Relaxed structures from a DFT study of these cases:
- an O vacancy with added H near the interface of orthorhombic Hf0.5Zr0.5O2(100) on amorphous SiO2
- an O vacancy near the interface of orthorhombic Hf0.5Zr0.5O2(100) on amorphous SiO2

They can include metastable forms and reference structures, such as a clean host or a free molecule. Learned potentials proposed many of the starting structures, and made any amorphous part.

A periodic cell (HHf25O173Si37Zr25, charge +1), relaxed in r2SCAN:
261
Lattice="11.3069 0 0 0.0483 11.343 0 0 0 25.8547" pbc="T T T"
O 11.178 10.277 0.02
O 6.727 1.068 0.15
O 2.864 6.007 0.156
O 4.934 7.652 0.213
O 7.254 8.835 0.245
O 9.301 1.887 0.288
O 0.33 6.775 0.309
O 4.862 4.106 0.405
O 2.439 10.919 0.359
Zr 2.423 1.841 0.937
Zr 9.108 4.121 0.936
Hf 1.082 4.968 0.924
Hf 3.548 9.296 1.037
Zr 11.292 8.608 1.168
Zr 4.64 5.841 1.278
Zr 6.83 10.692 1.256
Hf 10.465 0.611 1.424
Hf 5.91 2.774 1.355
Hf 8.227 7.398 1.388
O 8.797 10.734 1.731
O 4.253 1.585 1.767
O 10.914 3.687 1.82
O 6.591 6.192 1.849
O 1.857 8.442 1.873
O 7.691 3.32 2.427
O 2.03 3.413 2.437
O 5.323 10.085 2.396
O 0.938 1.09 2.451
O 9.915 7.926 2.546
O 8.896 5.609 2.577
O 4.162 7.919 2.646
O 6.488 1.021 2.739
O 3.223 5.585 2.666
O 11.041 10.233 2.676
O 0.708 6.12 2.93
O 5.294 4.012 3.013
O 7.486 8.668 2.963
O 3.012 10.722 3.021
O 9.79 1.615 3.107
Zr 4.6 0.505 3.605
Zr 0.266 2.854 3.604
Zr 7.059 5.114 3.64
Zr 2.424 7.327 3.602
Zr 9.27 9.698 3.704
Hf 5.649 8.589 3.947
Hf 7.952 1.816 4.009
Hf 3.433 4.076 4.013
Hf 10.31 6.302 3.998
Hf 1.259 10.884 3.967
O 3.493 1.981 4.451
O 10.335 4.24 4.511
O 5.818 6.528 4.466
O 1.249 8.794 4.494
O 8.095 11.101 4.52
O 0.513 1.282 5.027
O 9.577 8.093 5.046
O 5.068 10.336 5.026
O 7.3 3.559 5.064
O 2.756 5.814 5.125
O 1.682 3.556 5.237
O 8.471 5.833 5.213
O 6.186 1.298 5.335
O 3.942 8.083 5.256
O 10.715 10.385 5.264
O 4.685 4.248 5.728
O 0.185 6.52 5.718
O 6.966 8.81 5.67
O 2.473 11.076 5.717
O 9.171 2.018 5.759
Zr 2.313 1.798 6.274
Zr 9.117 4.088 6.286
Zr 4.572 6.347 6.275
Zr 0.084 8.633 6.255
Zr 6.863 10.886 6.275
Hf 10.375 0.633 6.593
Hf 8.137 7.43 6.574
Hf 3.653 9.672 6.601
Hf 5.869 2.877 6.656
Hf 1.37 5.139 6.65
O 6.437 6.232 7.107
O 1.93 8.55 7.137
O 4.146 1.74 7.183
O 10.957 3.977 7.169
O 8.687 10.838 7.171
O 0.829 1.138 7.6
O 9.901 7.964 7.636
O 7.633 3.438 7.729
O 3.149 5.654 7.702
O 5.408 10.23 7.658
O 8.796 5.699 7.839
O 11.051 10.224 7.826
O 2 3.396 7.95
O 4.281 7.978 7.867
O 6.537 1.156 7.983
O 7.519 8.559 8.331
O 9.774 1.76 8.427
O 0.76 6.272 8.356
O 3.066 10.814 8.375
O 5.252 3.953 8.455
Zr 4.741 0.627 8.944
Zr 6.952 5.241 8.89
Zr 2.495 7.439 8.888
Zr 9.238 9.742 8.884
Zr 0.181 2.902 8.952
Hf 1.215 10.854 9.134
Hf 10.215 6.452 9.18
Hf 7.954 1.922 9.326
Hf 3.424 4.034 9.331
Hf 5.711 8.704 9.27
O 5.679 6.595 9.689
O 1.228 8.807 9.673
O 10.324 4.386 9.837
O 3.524 1.963 9.961
O 8.306 11.286 9.98
O 0.624 1.23 10.117
O 9.604 8.171 10.226
O 2.755 5.804 10.268
O 5.141 10.453 10.268
O 7.288 3.704 10.429
O 8.413 5.987 10.403
O 10.734 10.39 10.377
O 3.891 8.204 10.528
O 6.199 1.441 10.627
O 1.608 3.558 10.652
O 0.039 6.62 11.026
O 7.016 8.964 10.956
O 9.161 2.23 11.157
O 4.611 4.233 11.156
O 2.276 10.873 11.155
Zr 2.183 1.61 11.508
Zr 9.063 4.303 11.498
Zr 4.44 6.412 11.459
Zr 0.194 8.721 11.486
Hf 10.004 0.43 11.669
Zr 6.756 10.951 11.697
Hf 8.254 7.581 11.828
Hf 1.262 5.335 11.855
Hf 5.975 3.022 11.979
O 6.382 6.41 12.142
Hf 3.395 9.499 12.173
O 10.875 4.055 12.531
O 0.275 1.524 12.614
O 8.479 11.118 12.604
O 3.054 5.778 12.926
O 9.886 8.233 12.871
O 3.572 1.297 12.965
O 8.778 5.838 12.999
O 10.999 10.368 12.959
O 4.619 7.806 13.145
O 5.117 10.494 13.077
O 6.137 1.353 13.173
O 7.409 3.846 13.226
O 1.872 3.336 13.332
Si 0.25 2.908 13.421
Si 6.098 7.274 13.552
O 7.297 8.303 13.55
O 0.789 6.003 13.739
Si 4.814 0.613 13.779
O 4.549 3.616 13.886
Si 10.327 9.315 14.02
O 2.635 9.87 13.997
Si 7.8 5.182 14.136
H 5.078 4.223 14.435
Si 2.254 6.186 14.351
Si 3.003 3.555 14.536
O 6.418 6.007 14.584
O 0.315 8.702 14.76
O 10.992 2.718 14.871
Si 1.881 8.982 15.099
O 9.215 9.636 15.143
O 2.586 7.514 15.173
O 2.721 4.937 15.297
O 4.737 0.737 15.408
O 8.651 5.014 15.488
O 2.785 2.35 15.568
O 0.315 0.316 15.954
Si 11.006 1.781 16.195
Si 4.073 1.842 16.42
O 9.514 7.369 16.432
O 9.453 1.588 16.589
O 4.986 3.204 16.578
Si 9.23 8.96 16.637
O 1.825 9.631 16.596
Si 9.387 5.787 16.726
O 10.776 5.013 17.036
Si 0.573 10.519 17.116
O 0.496 2.63 17.315
O 7.444 3.092 17.3
O 7.815 9.164 17.447
O 10.501 9.671 17.376
Si 6.005 3.611 17.784
O 3.68 1.376 17.916
Si 8.644 2.184 17.853
Si 11.043 3.818 18.118
O 8.606 5.59 18.108
O 6.069 5.187 18.171
O 0.918 11.32 18.479
O 8.019 0.959 18.684
O 9.684 3.113 18.693
Si 7.091 8.931 18.916
Si 7.324 5.828 19.028
O 5.55 2.758 19.071
O 5.474 9.072 19.188
O 0.635 4.334 19.327
O 7.324 7.398 19.327
Si 4.258 1.839 19.384
O 1.262 6.905 19.676
O 7.809 9.972 19.922
Si 0.329 10.959 19.946
Si 8.452 0.084 19.971
O 10.084 11.297 20
O 0.539 9.379 20.071
O 4.742 0.531 20.164
O 3.285 2.648 20.41
O 7.463 5.054 20.43
Si 1.144 5.439 20.36
O 3.078 8.73 20.389
Si 1.54 8.239 20.562
Si 4.684 8.787 20.602
O 2.614 5.093 20.902
O 0.997 0.441 21.118
O 5.066 4.373 21.198
O 8.018 0.893 21.275
O 5.182 7.427 21.337
Si 3.556 3.914 21.428
Si 4.699 0.144 21.743
Si 6.569 4.609 21.7
O 0.169 5.525 21.653
O 5.053 9.913 21.712
O 1.077 7.938 22.091
O 7.194 3.244 22.268
O 3.267 0.421 22.374
Si 7.249 1.65 22.439
Si 1.692 0.654 22.546
O 5.771 1.014 22.579
O 6.491 5.761 22.839
Si 0.447 6.622 22.82
Si 5.457 7.012 22.884
O 3.368 3.687 23.027
O 1.393 2.135 23.134
O 4.079 6.675 23.646
O 10.394 6.778 23.672
O 6.168 8.212 23.735
O 1.221 10.925 23.658
O 8.113 1.402 23.789
O 1.602 6.198 23.855
Si 2.502 2.852 24.118
Si 2.814 6.939 24.654
O 3.305 1.734 24.951
O 2.643 8.47 25.152
Si 5.875 8.675 25.237
Si 1.132 11.105 25.245
Si 7.927 1.907 25.283
Si 10.181 6.445 25.258
O 1.864 3.584 25.475
O 10.676 4.793 25.508
O 7.429 3.408 25.641
O 5.203 10.103 25.618
O 0.588 1.23 25.775
O 8.634 5.9 25.809
O 9.677 7.992 25.848

A periodic cell (HHf25O173Si37Zr25, charge +3), relaxed in r2SCAN:
261
Lattice="11.3069 0 0 0.0483 11.343 0 0 0 25.8547" pbc="T T T"
O 9.66 8.007 0.002
O 11.173 10.29 0.017
O 6.713 1.079 0.154
O 2.851 6.014 0.172
O 4.921 7.661 0.23
O 9.286 1.894 0.299
O 0.301 6.775 0.332
O 7.238 8.842 0.265
O 4.847 4.106 0.411
O 2.427 10.922 0.369
Zr 2.421 1.843 0.925
Zr 9.095 4.128 0.923
Hf 1.066 4.958 0.875
Hf 3.533 9.292 1.023
Zr 11.277 8.622 1.163
Hf 5.909 2.778 1.35
Zr 4.63 5.842 1.271
Zr 6.814 10.704 1.252
Hf 10.462 0.614 1.413
Hf 8.218 7.411 1.396
O 8.786 10.735 1.746
O 4.245 1.598 1.785
O 10.901 3.711 1.823
O 6.576 6.204 1.863
O 1.84 8.46 1.892
O 7.683 3.339 2.43
O 2.025 3.433 2.434
O 5.327 10.111 2.427
O 0.925 1.107 2.459
O 8.884 5.624 2.594
O 9.905 7.943 2.557
O 6.49 1.04 2.74
O 3.235 5.613 2.685
O 4.148 7.955 2.678
O 11.038 10.243 2.686
O 5.286 4.02 3.025
O 0.704 6.143 2.965
O 7.475 8.664 3.001
O 9.783 1.626 3.112
O 3.005 10.75 3.055
Zr 4.597 0.527 3.603
Zr 0.258 2.87 3.586
Zr 7.042 5.129 3.63
Zr 2.4 7.34 3.595
Zr 9.253 9.715 3.696
Hf 7.949 1.832 3.994
Hf 3.417 4.093 4.001
Hf 10.298 6.318 3.994
Hf 5.632 8.61 3.963
Hf 1.251 10.902 3.973
O 3.48 1.997 4.481
O 10.324 4.255 4.528
O 5.813 6.548 4.497
O 1.254 8.814 4.54
O 8.075 11.117 4.539
O 0.506 1.301 5.045
O 7.295 3.572 5.07
O 2.743 5.832 5.137
O 9.564 8.109 5.063
O 5.05 10.359 5.067
O 1.663 3.578 5.241
O 8.45 5.85 5.242
O 6.154 1.324 5.328
O 3.941 8.101 5.325
O 10.694 10.401 5.274
O 4.676 4.273 5.732
O 0.164 6.541 5.746
O 6.949 8.837 5.718
O 9.161 2.034 5.769
O 2.457 11.091 5.757
Zr 2.311 1.819 6.265
Zr 9.108 4.102 6.272
Zr 4.57 6.35 6.268
Zr 0.065 8.649 6.251
Zr 6.832 10.918 6.262
Hf 10.37 0.652 6.577
Hf 5.874 2.907 6.637
Hf 1.362 5.156 6.635
Hf 8.116 7.442 6.569
Hf 3.643 9.697 6.639
O 4.138 1.784 7.231
O 10.938 4.011 7.201
O 6.415 6.281 7.162
O 1.896 8.607 7.221
O 8.667 10.864 7.177
O 0.814 1.156 7.623
O 7.623 3.471 7.738
O 3.132 5.685 7.71
O 9.857 7.991 7.665
O 5.408 10.261 7.731
O 11.032 10.224 7.84
O 1.994 3.414 7.942
O 8.789 5.711 7.877
O 6.528 1.191 7.964
O 4.245 8.027 7.983
O 9.762 1.779 8.434
O 5.26 4.011 8.438
O 0.74 6.323 8.374
O 7.491 8.577 8.402
O 3.063 10.87 8.402
Zr 9.176 9.789 8.839
Zr 4.748 0.677 8.939
Zr 0.172 2.912 8.92
Zr 6.934 5.273 8.915
Zr 2.466 7.441 8.899
Hf 1.205 10.889 9.11
Hf 10.19 6.473 9.173
Hf 7.923 1.963 9.308
Hf 3.447 4.075 9.304
Hf 5.701 8.727 9.334
O 5.695 6.677 9.793
O 1.281 8.83 9.85
O 10.465 4.474 9.931
O 3.549 1.996 10.012
O 8.197 11.28 9.96
O 0.603 1.253 10.154
O 2.734 5.818 10.261
O 9.609 8.209 10.274
O 10.659 10.45 10.347
O 7.319 3.736 10.419
O 8.436 6.009 10.424
O 5.043 10.496 10.398
O 6.197 1.499 10.624
O 1.62 3.535 10.593
O 3.835 8.227 10.789
O 9.203 2.239 11.099
O 4.648 4.313 11.087
O 0.116 6.709 11.105
O 6.97 8.981 11.054
O 2.223 10.933 11.054
Zr 11.256 8.783 11.393
Zr 2.195 1.611 11.495
Zr 9.054 4.299 11.499
Zr 4.474 6.367 11.56
Hf 10.059 0.513 11.684
Hf 1.164 5.188 11.699
Zr 6.839 11.03 11.682
Hf 8.127 7.529 11.897
Hf 3.623 9.866 12.031
Hf 5.978 3.068 12.079
O 6.429 6.199 12.238
O 10.9 3.995 12.546
O 8.54 11.186 12.619
O 0.304 1.483 12.691
O 2.703 6.021 12.743
O 3.502 0.742 12.919
O 9.775 8.235 12.86
O 10.987 10.306 12.931
O 8.874 5.766 13.028
O 6.115 1.269 13.114
O 7.614 3.699 13.226
O 5.269 10.336 13.194
O 1.928 3.304 13.251
Si 0.313 2.886 13.468
O 4.538 3.327 13.513
O 4.627 7.286 13.499
O 2.403 9.351 13.51
O 7.259 8.088 13.658
Si 4.868 0.497 13.818
Si 6.164 6.942 13.751
O 0.761 5.829 13.949
Si 10.257 9.293 14.009
Si 8.005 4.999 14.205
Si 3.209 3.471 14.368
Si 2.352 6.152 14.354
H 11.279 6.002 14.473
O 6.649 5.741 14.743
O 0.221 8.551 14.688
O 11.086 2.802 14.93
Si 1.791 8.867 14.942
O 3.032 4.905 15.078
O 9.19 9.631 15.151
O 2.476 7.436 15.267
O 4.767 0.7 15.419
O 2.85 2.339 15.454
O 8.978 4.895 15.481
O 0.289 0.374 15.93
Si 11.014 1.836 16.239
O 1.873 9.754 16.285
Si 4.089 1.853 16.397
O 9.561 7.336 16.403
O 5.004 3.201 16.528
O 9.454 1.668 16.589
Si 9.278 8.93 16.646
Si 9.471 5.765 16.787
Si 0.638 10.536 17.022
O 10.882 5.079 17.194
O 7.448 3.147 17.294
O 10.615 9.618 17.285
O 0.517 2.63 17.382
O 7.894 9.145 17.48
Si 5.989 3.64 17.757
O 3.642 1.407 17.877
Si 8.636 2.238 17.868
O 8.57 5.586 18.075
Si 11.087 3.813 18.218
O 6.044 5.21 18.178
O 1.058 11.219 18.419
O 8.011 1.007 18.689
O 9.683 3.15 18.72
Si 7.138 8.934 18.946
O 5.527 2.764 19.027
Si 7.311 5.835 19.031
O 5.516 9.063 19.19
Si 4.235 1.851 19.353
O 0.689 4.256 19.438
O 7.37 7.4 19.355
O 1.269 6.869 19.69
O 10.151 11.324 19.817
Si 8.517 0.112 19.941
O 7.852 10.005 19.924
Si 0.387 10.923 19.881
O 4.706 0.524 20.11
O 0.531 9.341 20.055
O 3.278 2.66 20.394
O 7.472 5.048 20.421
Si 1.179 5.42 20.416
O 3.087 8.715 20.355
Si 1.553 8.217 20.555
Si 4.694 8.777 20.589
O 2.658 5.116 20.956
O 1.03 0.395 21.08
O 5.102 4.32 21.207
O 8.173 0.904 21.285
O 5.18 7.421 21.341
Si 3.582 3.901 21.434
Si 4.715 0.148 21.692
Si 6.599 4.594 21.704
O 0.184 5.519 21.692
O 5.055 9.915 21.688
O 1.107 7.935 22.095
O 7.262 3.243 22.264
O 3.299 0.441 22.366
Si 7.316 1.644 22.405
Si 1.715 0.636 22.514
O 5.832 1.011 22.475
O 6.493 5.752 22.84
Si 0.449 6.638 22.835
Si 5.458 7.002 22.884
O 3.39 3.665 23.033
O 1.4 2.115 23.109
O 1.244 10.922 23.648
O 4.08 6.672 23.661
O 10.392 6.813 23.681
O 6.162 8.204 23.746
O 8.113 1.382 23.797
O 1.587 6.204 23.889
Si 2.5 2.835 24.096
Si 2.814 6.939 24.659
O 3.296 1.726 24.957
O 2.633 8.469 25.169
Si 5.867 8.676 25.241
Si 1.131 11.112 25.231
Si 7.918 1.908 25.276
Si 10.164 6.461 25.256
O 1.853 3.579 25.451
O 10.655 4.798 25.488
O 7.421 3.412 25.639
O 5.194 10.104 25.632
O 0.583 1.235 25.775
O 8.621 5.915 25.822

A periodic cell (HHf25O173Si37Zr25, charge +3), relaxed in HSE06:
261
Lattice="11.3069 0 0 0.0483 11.343 0 0 0 25.8547" pbc="T T T"
O 9.667 7.949 0.008
O 11.202 10.223 0.028
O 6.741 1.021 0.181
O 2.851 5.953 0.182
O 4.937 7.616 0.246
O 9.303 1.853 0.304
O 0.305 6.725 0.333
O 7.25 8.805 0.264
O 2.439 10.878 0.347
O 4.878 4.077 0.426
Zr 2.421 1.784 0.907
Zr 9.102 4.08 0.937
Hf 1.067 4.901 0.878
Hf 3.539 9.243 1.016
Zr 11.279 8.559 1.172
Zr 4.641 5.798 1.276
Zr 6.826 10.647 1.273
Hf 10.469 0.559 1.418
Hf 5.92 2.734 1.363
Hf 8.219 7.363 1.397
O 4.239 1.569 1.784
O 10.899 3.689 1.848
O 8.79 10.704 1.763
O 6.575 6.169 1.885
O 1.837 8.435 1.896
O 7.693 3.299 2.44
O 2.023 3.385 2.423
O 5.323 10.082 2.43
O 0.925 1.064 2.458
O 8.882 5.581 2.597
O 9.9 7.903 2.554
O 3.254 5.577 2.691
O 4.14 7.925 2.675
O 11.029 10.197 2.709
O 6.489 0.998 2.76
O 5.303 3.985 3.028
O 0.719 6.128 2.962
O 7.481 8.666 2.977
O 9.803 1.594 3.114
O 3.004 10.736 3.069
Zr 4.589 0.488 3.6
Zr 0.265 2.815 3.584
Zr 7.051 5.086 3.634
Zr 2.403 7.303 3.587
Zr 9.254 9.667 3.702
Hf 7.966 1.786 4.008
Hf 3.43 4.048 3.998
Hf 10.308 6.274 3.991
Hf 5.632 8.582 3.958
Hf 1.25 10.857 3.99
O 3.509 1.963 4.497
O 10.358 4.216 4.538
O 5.838 6.525 4.495
O 1.274 8.776 4.55
O 8.125 11.084 4.568
O 9.584 8.069 5.043
O 0.519 1.263 5.06
O 7.322 3.531 5.067
O 2.764 5.798 5.133
O 5.064 10.336 5.063
O 1.683 3.534 5.234
O 8.473 5.802 5.219
O 3.955 8.072 5.308
O 10.724 10.351 5.342
O 6.205 1.275 5.352
O 4.7 4.25 5.717
O 0.185 6.515 5.737
O 6.978 8.824 5.681
O 9.194 1.999 5.787
O 2.465 11.076 5.76
Zr 4.587 6.32 6.244
Zr 2.301 1.78 6.265
Zr 9.138 4.059 6.26
Zr 0.079 8.595 6.264
Zr 6.868 10.871 6.269
Hf 8.137 7.412 6.541
Hf 10.374 0.608 6.641
Hf 5.881 2.867 6.627
Hf 1.389 5.119 6.626
Hf 3.642 9.674 6.62
O 6.428 6.253 7.131
O 4.142 1.743 7.214
O 10.96 4.006 7.215
O 1.893 8.602 7.226
O 8.673 10.845 7.248
O 9.879 7.953 7.627
O 0.83 1.131 7.663
O 7.629 3.445 7.716
O 3.161 5.665 7.708
O 5.401 10.25 7.709
O 8.79 5.676 7.82
O 2.013 3.4 7.934
O 4.259 7.998 7.918
O 6.537 1.162 7.989
O 11.001 10.22 7.99
O 7.521 8.575 8.315
O 5.271 3.978 8.421
O 0.792 6.297 8.353
O 3.053 10.832 8.429
O 9.782 1.803 8.464
Zr 4.712 0.674 8.912
Zr 0.211 2.878 8.93
Zr 6.945 5.226 8.861
Zr 2.503 7.433 8.877
Zr 9.178 9.728 8.915
Hf 10.239 6.377 9.099
Hf 1.219 10.822 9.235
Hf 7.938 1.972 9.301
Hf 3.453 4.081 9.306
Hf 5.708 8.725 9.251
O 5.739 6.674 9.708
O 10.37 4.358 9.871
O 1.312 8.78 9.868
O 3.539 1.997 9.981
O 8.322 0.007 10.053
O 0.538 1.207 10.226
O 9.716 8.104 10.171
O 2.777 5.843 10.269
O 8.45 5.96 10.345
O 7.366 3.721 10.405
O 5.093 10.475 10.373
O 6.167 1.509 10.551
O 1.649 3.532 10.614
O 3.858 8.239 10.666
O 10.757 10.317 10.655
O 7.139 9.07 10.819
O 4.729 4.385 11.045
O 0.124 6.59 11.068
O 2.315 10.923 11.154
O 9.112 2.198 11.299
Zr 2.243 1.605 11.517
Zr 9.089 4.307 11.509
Zr 4.531 6.463 11.461
Zr 0.171 8.569 11.543
Zr 6.738 11.099 11.512
Hf 8.28 7.573 11.611
Hf 10.094 0.522 11.74
Hf 1.309 5.213 11.834
Hf 5.964 3.136 12.087
O 6.486 6.609 12.148
Hf 3.642 9.751 12.236
O 10.92 3.983 12.499
O 0.363 1.481 12.718
O 9.757 8.527 12.736
O 8.432 10.882 12.667
O 3.024 5.964 12.794
O 3.652 0.993 12.862
O 8.889 5.955 12.93
O 1.588 8.775 13.002
O 6.247 1.36 13.079
O 5.398 10.498 13.061
O 7.457 4.027 13.182
O 4.744 7.932 13.164
O 1.952 3.321 13.266
O 7.464 8.581 13.418
Si 0.335 2.918 13.46
Si 6.252 7.508 13.54
O 10.541 10.662 13.536
O 4.578 3.459 13.551
O 0.836 5.875 13.745
Si 9.014 9.687 13.657
Si 4.96 0.608 13.778
Si 7.911 5.34 14.11
O 3.223 10.058 14.214
Si 2.306 6.151 14.303
H 10.971 11.046 14.323
Si 3.23 3.538 14.398
O 6.684 6.342 14.595
Si 2.104 9.004 14.622
O 11.034 2.805 14.893
O 2.946 4.934 15.142
O 2.592 7.524 15.057
O 8.821 9.677 15.232
O 4.919 0.817 15.38
O 2.906 2.349 15.438
O 8.746 5.035 15.438
O 0.167 0.39 15.879
O 1.174 9.458 15.857
Si 10.945 1.877 16.218
O 9.514 7.388 16.345
Si 4.153 1.89 16.375
O 9.392 1.716 16.577
O 4.995 3.276 16.556
Si 9.052 8.914 16.646
Si 9.393 5.816 16.727
Si 0.382 10.439 16.883
O 10.767 5.05 17.106
O 7.428 3.195 17.331
O 10.299 9.718 17.292
O 0.466 2.636 17.36
O 7.679 9.012 17.501
O 3.712 1.381 17.84
Si 5.972 3.686 17.791
Si 8.602 2.265 17.883
O 8.542 5.7 18.065
Si 11.031 3.841 18.173
O 6.028 5.249 18.216
O 0.997 11.013 18.268
O 7.999 1.023 18.697
O 9.656 3.168 18.724
O 5.524 2.778 19.039
Si 7.054 8.894 19.017
Si 7.305 5.85 19.069
Si 4.256 1.827 19.333
O 5.443 9.026 19.254
O 0.654 4.291 19.369
O 7.324 7.389 19.509
O 1.266 6.848 19.695
Si 0.37 10.852 19.793
O 10.154 11.329 19.774
Si 8.516 0.103 19.926
O 7.831 10.008 19.891
O 0.451 9.278 20.037
O 4.727 0.509 20.105
O 3.274 2.62 20.36
O 7.469 4.984 20.411
Si 1.175 5.394 20.396
O 3.018 8.723 20.405
Si 1.494 8.193 20.568
Si 4.62 8.752 20.647
O 2.655 5.061 20.905
O 1.062 0.302 20.994
O 5.091 4.263 21.248
O 8.19 0.866 21.292
Si 3.563 3.85 21.414
O 5.09 7.394 21.391
Si 4.706 0.136 21.688
Si 6.599 4.547 21.702
O 0.201 5.47 21.688
O 5.01 9.899 21.719
O 1.037 7.908 22.099
O 3.283 0.447 22.337
O 7.27 3.202 22.267
Si 7.324 1.604 22.408
Si 1.69 0.577 22.462
O 5.839 0.977 22.468
O 6.504 5.726 22.814
Si 0.436 6.588 22.836
Si 5.448 6.952 22.905
O 3.314 3.606 23.001
O 1.345 2.042 23.077
O 1.241 10.872 23.623
O 4.103 6.584 23.713
O 10.382 6.731 23.688
O 8.108 1.341 23.806
O 6.154 8.158 23.757
O 1.593 6.184 23.877
Si 2.44 2.768 24.069
Si 2.821 6.879 24.674
O 3.253 1.676 24.933
O 2.658 8.41 25.175
Si 1.14 11.056 25.212
Si 7.931 1.857 25.291
Si 10.165 6.404 25.268
Si 5.875 8.632 25.251
O 1.823 3.515 25.438
O 10.652 4.747 25.508
O 7.434 3.356 25.661
O 5.207 10.056 25.651
O 0.584 1.169 25.772
O 8.627 5.861 25.84
